Relaxed crystal structures

CoGa14AlO24 (P1), relaxed in r2SCAN:
{"group": "P1", "cell": {"a": 7.48, "b": 7.587, "c": 8.362, "alpha": 72.65, "beta": 75.26, "gamma": 67.41}, "sites": [["Ga", "1a", 0.0273, 0.291, 0.2881], ["Ga", "1a", 0.974, 0.7087, 0.7115], ["Ga", "1a", 0.095, 0.0895, 0.7046], ["Ga", "1a", 0.9044, 0.9109, 0.2953], ["Ga", "1a", 0.1648, 0.6585, 0.0439], ["Ga", "1a", 0.8379, 0.3393, 0.9564], ["Ga", "1a", 0.2265, 0.4581, 0.461], ["Ga", "1a", 0.7761, 0.5407, 0.5395], ["Ga", "1a", 0.2775, 0.0401, 0.037], ["Ga", "1a", 0.7239, 0.9579, 0.9631], ["Ga", "1a", 0.3466, 0.8435, 0.455], ["Ga", "1a", 0.6572, 0.156, 0.5437], ["Ga", "1a", 0.4112, 0.4112, 0.7967], ["Ga", "1a", 0.5906, 0.5876, 0.2044], ["Co", "1a", 0.4646, 0.2119, 0.2064], ["Al", "1a", 0.5312, 0.7887, 0.7908], ["O", "1a", 0.0372, 0.3103, 0.5272], ["O", "1a", 0.9635, 0.6897, 0.4733], ["O", "1a", 0.0537, 0.2758, 0.0553], ["O", "1a", 0.9497, 0.7234, 0.9442], ["O", "1a", 0.1262, 0.8823, 0.6179], ["O", "1a", 0.8775, 0.1161, 0.3821], ["O", "1a", 0.1242, 0.8673, 0.1322], ["O", "1a", 0.8767, 0.131, 0.8686], ["O", "1a", 0.1981, 0.4711, 0.6956], ["O", "1a", 0.8048, 0.5287, 0.3045], ["O", "1a", 0.221, 0.4356, 0.221], ["O", "1a", 0.7809, 0.5628, 0.7811], ["O", "1a", 0.2918, 0.062, 0.2749], ["O", "1a", 0.7089, 0.9376, 0.7245], ["O", "1a", 0.3115, 0.0183, 0.8048], ["O", "1a", 0.6879, 0.9774, 0.1961], ["O", "1a", 0.3761, 0.6345, 0.3704], ["O", "1a", 0.6251, 0.3649, 0.6298], ["O", "1a", 0.382, 0.6214, 0.8786], ["O", "1a", 0.6241, 0.375, 0.1244], ["O", "1a", 0.4466, 0.221, 0.4373], ["O", "1a", 0.5531, 0.7756, 0.5652], ["O", "1a", 0.4639, 0.1913, 0.9778], ["O", "1a", 0.5388, 0.8047, 0.022]]}

Ga14AlWO24 (P1), relaxed in r2SCAN:
{"group": "P1", "cell": {"a": 7.564, "b": 7.67, "c": 8.431, "alpha": 72.29, "beta": 75.43, "gamma": 67.2}, "sites": [["Ga", "1a", 0.0273, 0.291, 0.2881], ["Ga", "1a", 0.9793, 0.7099, 0.7095], ["Ga", "1a", 0.101, 0.0882, 0.7029], ["Ga", "1a", 0.9214, 0.9078, 0.2925], ["Ga", "1a", 0.1702, 0.6595, 0.0415], ["Ga", "1a", 0.8549, 0.3416, 0.9494], ["Ga", "1a", 0.2262, 0.4629, 0.4646], ["Ga", "1a", 0.7817, 0.542, 0.5395], ["Ga", "1a", 0.2847, 0.0364, 0.0323], ["Ga", "1a", 0.7366, 0.9549, 0.9541], ["Ga", "1a", 0.3471, 0.8366, 0.4582], ["Ga", "1a", 0.6666, 0.1589, 0.5476], ["Ga", "1a", 0.4187, 0.4116, 0.7932], ["Ga", "1a", 0.5992, 0.5952, 0.2035], ["W", "1a", 0.4778, 0.2094, 0.2082], ["Al", "1a", 0.5365, 0.7864, 0.7899], ["O", "1a", 0.0428, 0.31, 0.5282], ["O", "1a", 0.969, 0.691, 0.474], ["O", "1a", 0.0662, 0.2735, 0.0534], ["O", "1a", 0.9593, 0.7219, 0.9394], ["O", "1a", 0.1286, 0.8831, 0.6176], ["O", "1a", 0.8778, 0.1165, 0.3797], ["O", "1a", 0.1358, 0.8644, 0.1289], ["O", "1a", 0.8861, 0.1322, 0.8672], ["O", "1a", 0.2035, 0.4763, 0.6955], ["O", "1a", 0.8085, 0.5262, 0.3095], ["O", "1a", 0.2102, 0.4457, 0.2274], ["O", "1a", 0.7889, 0.5648, 0.7768], ["O", "1a", 0.285, 0.0535, 0.278], ["O", "1a", 0.7161, 0.9355, 0.7221], ["O", "1a", 0.3159, 0.0101, 0.8042], ["O", "1a", 0.7167, 0.9602, 0.1857], ["O", "1a", 0.3837, 0.6322, 0.3685], ["O", "1a", 0.6348, 0.366, 0.632], ["O", "1a", 0.3906, 0.6149, 0.8818], ["O", "1a", 0.6492, 0.3846, 0.1189], ["O", "1a", 0.4478, 0.2301, 0.4542], ["O", "1a", 0.5546, 0.7733, 0.5658], ["O", "1a", 0.4749, 0.1815, 0.9634], ["O", "1a", 0.5471, 0.8053, 0.0186]]}

NiGa14AlO24 (P1), relaxed in r2SCAN:
{"group": "P1", "cell": {"a": 7.494, "b": 7.611, "c": 8.386, "alpha": 72.64, "beta": 75.33, "gamma": 67.48}, "sites": [["Ga", "1a", 0.0273, 0.291, 0.2881], ["Ga", "1a", 0.9721, 0.7092, 0.7113], ["Ga", "1a", 0.0932, 0.089, 0.7046], ["Ga", "1a", 0.9087, 0.9085, 0.2953], ["Ga", "1a", 0.1621, 0.6594, 0.0444], ["Ga", "1a", 0.8405, 0.3414, 0.9525], ["Ga", "1a", 0.2227, 0.459, 0.4613], ["Ga", "1a", 0.7735, 0.5418, 0.5388], ["Ga", "1a", 0.2771, 0.0411, 0.036], ["Ga", "1a", 0.7228, 0.958, 0.9615], ["Ga", "1a", 0.3421, 0.8431, 0.4546], ["Ga", "1a", 0.6585, 0.156, 0.547], ["Ga", "1a", 0.4095, 0.4101, 0.796], ["Ga", "1a", 0.5892, 0.5919, 0.2037], ["Ni", "1a", 0.474, 0.2099, 0.211], ["Al", "1a", 0.5285, 0.7883, 0.7904], ["O", "1a", 0.0349, 0.3098, 0.5283], ["O", "1a", 0.961, 0.6899, 0.4744], ["O", "1a", 0.0528, 0.2773, 0.0545], ["O", "1a", 0.9491, 0.7246, 0.9423], ["O", "1a", 0.1222, 0.8841, 0.6165], ["O", "1a", 0.8723, 0.1188, 0.3791], ["O", "1a", 0.1255, 0.8679, 0.1309], ["O", "1a", 0.8758, 0.1317, 0.869], ["O", "1a", 0.1957, 0.4735, 0.695], ["O", "1a", 0.8015, 0.5257, 0.3061], ["O", "1a", 0.2102, 0.4433, 0.2255], ["O", "1a", 0.7788, 0.564, 0.7799], ["O", "1a", 0.2847, 0.0607, 0.2748], ["O", "1a", 0.7083, 0.9359, 0.724], ["O", "1a", 0.3087, 0.0146, 0.8055], ["O", "1a", 0.6959, 0.9672, 0.1952], ["O", "1a", 0.3752, 0.6335, 0.37], ["O", "1a", 0.6251, 0.3657, 0.6309], ["O", "1a", 0.3816, 0.6177, 0.8811], ["O", "1a", 0.6237, 0.3789, 0.1206], ["O", "1a", 0.4443, 0.222, 0.4463], ["O", "1a", 0.5486, 0.775, 0.5654], ["O", "1a", 0.4654, 0.1862, 0.9699], ["O", "1a", 0.5384, 0.804, 0.0207]]}

NiGa14AlO24 (P1), relaxed in HSEsol:
{"group": "P1", "cell": {"a": 7.425, "b": 7.529, "c": 8.274, "alpha": 72.68, "beta": 75.45, "gamma": 68.28}, "sites": [["Ga", "1a", 0.0273, 0.291, 0.2881], ["Ga", "1a", 0.9777, 0.7036, 0.7103], ["Ga", "1a", 0.0987, 0.085, 0.704], ["Ga", "1a", 0.9107, 0.9038, 0.2956], ["Ga", "1a", 0.1652, 0.6578, 0.044], ["Ga", "1a", 0.8418, 0.3332, 0.9565], ["Ga", "1a", 0.2265, 0.4558, 0.4593], ["Ga", "1a", 0.7775, 0.5359, 0.5408], ["Ga", "1a", 0.2809, 0.038, 0.0354], ["Ga", "1a", 0.7301, 0.9493, 0.964], ["Ga", "1a", 0.3516, 0.8397, 0.4548], ["Ga", "1a", 0.6605, 0.1512, 0.5439], ["Ga", "1a", 0.4122, 0.4071, 0.7976], ["Ga", "1a", 0.591, 0.5835, 0.2043], ["Ni", "1a", 0.4702, 0.2063, 0.2071], ["Al", "1a", 0.5343, 0.7841, 0.7916], ["O", "1a", 0.0383, 0.3059, 0.5282], ["O", "1a", 0.9656, 0.6848, 0.4755], ["O", "1a", 0.057, 0.2707, 0.0559], ["O", "1a", 0.9536, 0.719, 0.9417], ["O", "1a", 0.1308, 0.8785, 0.616], ["O", "1a", 0.8806, 0.111, 0.3821], ["O", "1a", 0.1305, 0.8651, 0.1324], ["O", "1a", 0.8814, 0.1253, 0.8684], ["O", "1a", 0.2001, 0.4672, 0.6952], ["O", "1a", 0.8025, 0.5201, 0.3076], ["O", "1a", 0.2095, 0.443, 0.2246], ["O", "1a", 0.7828, 0.5571, 0.7826], ["O", "1a", 0.2986, 0.0611, 0.2753], ["O", "1a", 0.7129, 0.9328, 0.7243], ["O", "1a", 0.3157, 0.0144, 0.8037], ["O", "1a", 0.701, 0.959, 0.1953], ["O", "1a", 0.3777, 0.6323, 0.3698], ["O", "1a", 0.6263, 0.3594, 0.6319], ["O", "1a", 0.3835, 0.6166, 0.8803], ["O", "1a", 0.6259, 0.3678, 0.125], ["O", "1a", 0.449, 0.2203, 0.4359], ["O", "1a", 0.5572, 0.77, 0.5658], ["O", "1a", 0.4679, 0.1864, 0.9789], ["O", "1a", 0.5416, 0.7993, 0.0216]]}

MnGa14AlO24 (P1), relaxed in r2SCAN:
{"group": "P1", "cell": {"a": 7.475, "b": 7.605, "c": 8.478, "alpha": 72.28, "beta": 75.03, "gamma": 67.38}, "sites": [["Ga", "1a", 0.0273, 0.291, 0.2881], ["Ga", "1a", 0.9735, 0.7092, 0.713], ["Ga", "1a", 0.0957, 0.0891, 0.7032], ["Ga", "1a", 0.9112, 0.908, 0.295], ["Ga", "1a", 0.1657, 0.6585, 0.0432], ["Ga", "1a", 0.8423, 0.3395, 0.9548], ["Ga", "1a", 0.2257, 0.458, 0.4658], ["Ga", "1a", 0.7778, 0.541, 0.5379], ["Ga", "1a", 0.2799, 0.0392, 0.031], ["Ga", "1a", 0.7247, 0.958, 0.959], ["Ga", "1a", 0.3462, 0.8405, 0.4572], ["Ga", "1a", 0.6607, 0.1555, 0.5493], ["Ga", "1a", 0.4124, 0.4095, 0.7929], ["Ga", "1a", 0.5917, 0.5899, 0.2048], ["Mn", "1a", 0.4734, 0.2077, 0.2127], ["Al", "1a", 0.5321, 0.7847, 0.7905], ["O", "1a", 0.0372, 0.3097, 0.5267], ["O", "1a", 0.9641, 0.6892, 0.4739], ["O", "1a", 0.0552, 0.2727, 0.0577], ["O", "1a", 0.952, 0.7242, 0.9426], ["O", "1a", 0.1245, 0.8841, 0.6163], ["O", "1a", 0.8758, 0.1158, 0.381], ["O", "1a", 0.1293, 0.8648, 0.132], ["O", "1a", 0.8789, 0.1319, 0.8687], ["O", "1a", 0.1956, 0.4744, 0.6964], ["O", "1a", 0.8047, 0.5271, 0.3055], ["O", "1a", 0.2169, 0.4392, 0.2231], ["O", "1a", 0.7819, 0.5621, 0.7818], ["O", "1a", 0.2947, 0.0593, 0.2765], ["O", "1a", 0.7123, 0.9333, 0.7244], ["O", "1a", 0.3096, 0.0085, 0.8064], ["O", "1a", 0.6987, 0.9715, 0.1914], ["O", "1a", 0.3774, 0.634, 0.3708], ["O", "1a", 0.6303, 0.3658, 0.6302], ["O", "1a", 0.3849, 0.6142, 0.8804], ["O", "1a", 0.628, 0.3752, 0.125], ["O", "1a", 0.4421, 0.2224, 0.4586], ["O", "1a", 0.553, 0.7737, 0.5661], ["O", "1a", 0.467, 0.182, 0.96], ["O", "1a", 0.5412, 0.8011, 0.0213]]}

Ga14AlCrO24 (P1), relaxed in r2SCAN:
{"group": "P1", "cell": {"a": 7.509, "b": 7.618, "c": 8.384, "alpha": 72.62, "beta": 75.31, "gamma": 67.32}, "sites": [["Ga", "1a", 0.0273, 0.291, 0.2881], ["Ga", "1a", 0.9746, 0.7094, 0.711], ["Ga", "1a", 0.0959, 0.0894, 0.704], ["Ga", "1a", 0.9109, 0.9094, 0.2946], ["Ga", "1a", 0.1652, 0.6597, 0.043], ["Ga", "1a", 0.8428, 0.3415, 0.9535], ["Ga", "1a", 0.2262, 0.4591, 0.4619], ["Ga", "1a", 0.7769, 0.5422, 0.5388], ["Ga", "1a", 0.2793, 0.0398, 0.0355], ["Ga", "1a", 0.7269, 0.9579, 0.9604], ["Ga", "1a", 0.3445, 0.8408, 0.456], ["Ga", "1a", 0.6603, 0.1572, 0.5459], ["Ga", "1a", 0.4129, 0.412, 0.795], ["Ga", "1a", 0.593, 0.5913, 0.2033], ["Cr", "1a", 0.4705, 0.2109, 0.208], ["Al", "1a", 0.5315, 0.7889, 0.7899], ["O", "1a", 0.0391, 0.3102, 0.5271], ["O", "1a", 0.9646, 0.6901, 0.4735], ["O", "1a", 0.0566, 0.2754, 0.0548], ["O", "1a", 0.9515, 0.7238, 0.9425], ["O", "1a", 0.1252, 0.883, 0.618], ["O", "1a", 0.8767, 0.117, 0.381], ["O", "1a", 0.1279, 0.867, 0.1307], ["O", "1a", 0.8786, 0.1323, 0.8682], ["O", "1a", 0.199, 0.4735, 0.6951], ["O", "1a", 0.8052, 0.5275, 0.3061], ["O", "1a", 0.2158, 0.4405, 0.2222], ["O", "1a", 0.7826, 0.5643, 0.7792], ["O", "1a", 0.2886, 0.0582, 0.2764], ["O", "1a", 0.7102, 0.9371, 0.7239], ["O", "1a", 0.3115, 0.0159, 0.8048], ["O", "1a", 0.6981, 0.9719, 0.1934], ["O", "1a", 0.3781, 0.6329, 0.3695], ["O", "1a", 0.6282, 0.3661, 0.6304], ["O", "1a", 0.3837, 0.6201, 0.8793], ["O", "1a", 0.6302, 0.3804, 0.1209], ["O", "1a", 0.448, 0.2235, 0.4434], ["O", "1a", 0.5519, 0.7754, 0.5649], ["O", "1a", 0.4661, 0.1895, 0.9718], ["O", "1a", 0.5408, 0.8063, 0.0209]]}

Ga14AlVO24 (P1), relaxed in r2SCAN:
{"group": "P1", "cell": {"a": 7.51, "b": 7.625, "c": 8.397, "alpha": 72.61, "beta": 75.33, "gamma": 67.43}, "sites": [["Ga", "1a", 0.0273, 0.291, 0.2881], ["Ga", "1a", 0.9742, 0.7095, 0.7105], ["Ga", "1a", 0.0957, 0.0892, 0.7036], ["Ga", "1a", 0.913, 0.908, 0.2945], ["Ga", "1a", 0.1642, 0.6598, 0.043], ["Ga", "1a", 0.8443, 0.3421, 0.9515], ["Ga", "1a", 0.2251, 0.4592, 0.4619], ["Ga", "1a", 0.776, 0.5425, 0.5382], ["Ga", "1a", 0.2795, 0.0401, 0.0343], ["Ga", "1a", 0.727, 0.9574, 0.9597], ["Ga", "1a", 0.3432, 0.841, 0.4553], ["Ga", "1a", 0.6613, 0.1567, 0.5472], ["Ga", "1a", 0.4123, 0.4112, 0.7945], ["Ga", "1a", 0.5925, 0.593, 0.2027], ["V", "1a", 0.475, 0.2106, 0.2093], ["Al", "1a", 0.5307, 0.7884, 0.7895], ["O", "1a", 0.0382, 0.3098, 0.5272], ["O", "1a", 0.964, 0.6899, 0.4739], ["O", "1a", 0.0565, 0.2759, 0.0544], ["O", "1a", 0.9515, 0.7238, 0.9415], ["O", "1a", 0.1241, 0.8839, 0.6167], ["O", "1a", 0.8751, 0.1176, 0.3796], ["O", "1a", 0.1288, 0.8671, 0.1299], ["O", "1a", 0.879, 0.1322, 0.8682], ["O", "1a", 0.1981, 0.4741, 0.6947], ["O", "1a", 0.8039, 0.5259, 0.3064], ["O", "1a", 0.2122, 0.4435, 0.2243], ["O", "1a", 0.7818, 0.5646, 0.7785], ["O", "1a", 0.2865, 0.059, 0.2753], ["O", "1a", 0.7107, 0.936, 0.7235], ["O", "1a", 0.3111, 0.0145, 0.8045], ["O", "1a", 0.7017, 0.9673, 0.193], ["O", "1a", 0.3779, 0.6331, 0.369], ["O", "1a", 0.6284, 0.3661, 0.6308], ["O", "1a", 0.3829, 0.619, 0.8795], ["O", "1a", 0.6289, 0.3824, 0.1182], ["O", "1a", 0.4477, 0.2239, 0.4465], ["O", "1a", 0.5506, 0.7752, 0.5645], ["O", "1a", 0.4679, 0.187, 0.9687], ["O", "1a", 0.5406, 0.8058, 0.02]]}

CuGa14AlO24 (P1), relaxed in r2SCAN:
{"group": "P1", "cell": {"a": 7.497, "b": 7.606, "c": 8.384, "alpha": 72.63, "beta": 75.26, "gamma": 67.43}, "sites": [["Ga", "1a", 0.0273, 0.291, 0.2881], ["Ga", "1a", 0.9742, 0.7089, 0.7114], ["Ga", "1a", 0.0954, 0.0894, 0.7044], ["Ga", "1a", 0.9087, 0.9094, 0.2952], ["Ga", "1a", 0.1643, 0.6596, 0.0433], ["Ga", "1a", 0.8412, 0.3404, 0.9548], ["Ga", "1a", 0.2253, 0.4591, 0.4613], ["Ga", "1a", 0.7764, 0.5412, 0.5394], ["Ga", "1a", 0.2787, 0.0399, 0.0361], ["Ga", "1a", 0.7251, 0.958, 0.9611], ["Ga", "1a", 0.3457, 0.8416, 0.456], ["Ga", "1a", 0.6593, 0.1562, 0.5457], ["Ga", "1a", 0.4116, 0.4114, 0.7955], ["Ga", "1a", 0.592, 0.5899, 0.2039], ["Cu", "1a", 0.4697, 0.2102, 0.2087], ["Al", "1a", 0.5312, 0.7879, 0.7908], ["O", "1a", 0.0372, 0.31, 0.5277], ["O", "1a", 0.9639, 0.6899, 0.474], ["O", "1a", 0.0559, 0.2758, 0.0549], ["O", "1a", 0.9505, 0.7238, 0.943], ["O", "1a", 0.1253, 0.883, 0.6177], ["O", "1a", 0.8759, 0.1169, 0.381], ["O", "1a", 0.1263, 0.8673, 0.1314], ["O", "1a", 0.8779, 0.1313, 0.869], ["O", "1a", 0.1981, 0.4727, 0.6951], ["O", "1a", 0.8046, 0.5274, 0.3061], ["O", "1a", 0.2139, 0.4412, 0.2237], ["O", "1a", 0.7816, 0.5633, 0.7802], ["O", "1a", 0.2874, 0.0589, 0.276], ["O", "1a", 0.7099, 0.9366, 0.7242], ["O", "1a", 0.3111, 0.0156, 0.8053], ["O", "1a", 0.6953, 0.9676, 0.1954], ["O", "1a", 0.3774, 0.6333, 0.3702], ["O", "1a", 0.6269, 0.3653, 0.6304], ["O", "1a", 0.3825, 0.6196, 0.8796], ["O", "1a", 0.6285, 0.3783, 0.1225], ["O", "1a", 0.4445, 0.2205, 0.4462], ["O", "1a", 0.5522, 0.7746, 0.5658], ["O", "1a", 0.4661, 0.1878, 0.9713], ["O", "1a", 0.5397, 0.8048, 0.0212]]}

Ga14AlTiO24 (P1), relaxed in r2SCAN:
{"group": "P1", "cell": {"a": 7.51, "b": 7.637, "c": 8.418, "alpha": 72.57, "beta": 75.4, "gamma": 67.52}, "sites": [["Ga", "1a", 0.0273, 0.291, 0.2881], ["Ga", "1a", 0.975, 0.7091, 0.7101], ["Ga", "1a", 0.0967, 0.0888, 0.7027], ["Ga", "1a", 0.9153, 0.9064, 0.294], ["Ga", "1a", 0.165, 0.6592, 0.0428], ["Ga", "1a", 0.8475, 0.3422, 0.9503], ["Ga", "1a", 0.2244, 0.4604, 0.4621], ["Ga", "1a", 0.7765, 0.5416, 0.5382], ["Ga", "1a", 0.281, 0.0391, 0.0326], ["Ga", "1a", 0.7293, 0.9566, 0.957], ["Ga", "1a", 0.3438, 0.8389, 0.4562], ["Ga", "1a", 0.6623, 0.1561, 0.5478], ["Ga", "1a", 0.413, 0.4099, 0.7941], ["Ga", "1a", 0.5937, 0.594, 0.202], ["Ti", "1a", 0.4786, 0.2083, 0.2105], ["Al", "1a", 0.5315, 0.7868, 0.7894], ["O", "1a", 0.0383, 0.3091, 0.5269], ["O", "1a", 0.9644, 0.6896, 0.4741], ["O", "1a", 0.0588, 0.2744, 0.0549], ["O", "1a", 0.9531, 0.723, 0.9404], ["O", "1a", 0.1244, 0.8838, 0.6162], ["O", "1a", 0.8748, 0.1169, 0.3788], ["O", "1a", 0.1307, 0.8663, 0.1294], ["O", "1a", 0.8811, 0.1324, 0.8676], ["O", "1a", 0.1982, 0.4744, 0.6946], ["O", "1a", 0.804, 0.5248, 0.307], ["O", "1a", 0.2097, 0.4457, 0.2259], ["O", "1a", 0.7828, 0.564, 0.7781], ["O", "1a", 0.2882, 0.0568, 0.2766], ["O", "1a", 0.7122, 0.9347, 0.7227], ["O", "1a", 0.3119, 0.0122, 0.804], ["O", "1a", 0.7067, 0.9638, 0.1895], ["O", "1a", 0.3792, 0.6328, 0.3683], ["O", "1a", 0.6294, 0.3654, 0.6309], ["O", "1a", 0.3838, 0.6169, 0.8797], ["O", "1a", 0.6323, 0.383, 0.117], ["O", "1a", 0.4465, 0.2263, 0.4494], ["O", "1a", 0.5514, 0.774, 0.5648], ["O", "1a", 0.4706, 0.1837, 0.965], ["O", "1a", 0.5415, 0.8047, 0.019]]}
